Relaxed point defects in NbIrGe (Pnma)

Each is one defect in a periodic cell, named by the atoms that it adds and removes. Nearby atoms may have rearranged, and its site needn't be the most stable one. Unless it was free, the lattice is the bulk crystal's, which may come from another functional.

One interstitial Ni atom (Ge24Ir24Nb24Ni), relaxed in r2SCAN with the lattice free:
73
Lattice="6.511 0.0415 7.4015 0.0288 -0.0625 -14.8275 0.0185 11.7545 0.0498" pbc="T T T"
Nb 0.208 4.84 -13.485
Nb 0.184 8.769 -13.482
Nb 0.198 0.892 -13.44
Ge 1.587 2.872 -11.99
Ge 1.563 6.785 -12.028
Ge 1.636 10.656 -11.912
Ir 0.732 8.67 -10.654
Ir 0.977 0.89 -10.606
Ir 0.957 4.833 -10.638
Ni 3.039 9.072 -10.359
Nb 3.131 2.903 -9.763
Nb 3.116 6.626 -9.781
Nb 3.178 11.169 -9.606
Ge 1.693 4.843 -8.288
Ge 1.714 8.81 -8.312
Ge 1.606 1.026 -8.217
Ir 4.225 4.874 -7.852
Ir 4.209 8.818 -7.896
Ir 4.241 1.014 -7.801
Ir 2.336 6.83 -6.98
Ir 2.389 2.935 -6.91
Ir 2.347 10.794 -6.914
Ge 4.841 6.856 -6.544
Ge 4.847 10.749 -6.478
Ge 4.876 2.95 -6.434
Nb 0.197 4.812 -6.067
Nb 0.182 8.813 -6.066
Nb 0.156 0.973 -6.021
Nb 3.413 8.785 -5.074
Nb 3.467 0.958 -4.985
Nb 3.446 4.906 -5.017
Ge 1.612 2.913 -4.587
Ge 1.58 6.818 -4.636
Ge 1.595 10.776 -4.568
Ir 5.553 6.798 -4.21
Ir 5.614 2.911 -4.121
Ir 5.601 10.775 -4.135
Ir 0.982 0.971 -3.203
Ir 0.968 4.869 -3.227
Ir 1.045 8.786 -3.238
Ge 4.998 0.962 -2.754
Ge 4.962 4.878 -2.785
Ge 4.832 8.794 -2.832
Nb 3.121 2.898 -2.352
Nb 3.09 6.802 -2.378
Nb 3.118 10.831 -2.317
Nb 6.362 6.871 -1.368
Nb 6.338 2.977 -1.292
Nb 6.331 10.718 -1.267
Ge 1.722 4.856 -0.889
Ge 1.733 8.82 -0.869
Ge 1.706 0.977 -0.846
Ir 4.218 8.803 -0.476
Ir 4.202 0.967 -0.418
Ir 4.194 4.874 -0.45
Ir 2.34 2.927 0.511
Ir 2.356 6.831 0.458
Ir 2.369 10.763 0.577
Ge 4.817 2.94 0.934
Ge 4.907 6.81 0.866
Ge 4.84 10.771 1.001
Nb 3.492 8.677 2.213
Nb 3.439 1.028 2.449
Nb 3.434 4.927 2.423
Ir 5.611 2.984 3.25
Ir 5.625 6.853 3.226
Ir 5.619 10.823 3.344
Ge 5.004 4.905 4.635
Ge 5.065 1.087 4.655
Ge 5.177 8.791 4.665
Nb 6.398 6.846 6.105
Nb 6.357 2.996 6.152
Nb 6.409 10.81 6.168
